Relaxed structures: HfSSe on MoSSe

In the stack, the two sheets are strained by up to about 3% to share a cell.

The stack (Hf3Mo4S7Se7), relaxed in r2SCAN+rVV10:
21
Lattice="6.435 0 0 -3.2175 5.5729 0 0 0 23.7141" pbc="T T F"
S 0.001 1.858 6.991
S 3.218 1.858 6.991
S -1.609 4.644 6.991
S 1.608 4.644 6.991
Mo 3.216 0.001 8.522
Mo -1.608 2.786 8.522
Mo 1.61 2.787 8.521
Mo -3.217 5.572 8.521
Se 0.004 1.857 10.218
Se 3.218 1.858 10.227
Se -1.61 4.641 10.225
Se 1.605 4.647 10.222
Se 2.456 0.171 13.73
Se -0.766 2.029 13.735
Se 2.457 3.883 13.732
Hf 0.31 0.17 15.329
Hf 3.528 2.028 15.332
Hf 0.31 3.885 15.33
S 4.599 0.169 16.704
S 1.382 2.027 16.704
S -1.835 3.886 16.705
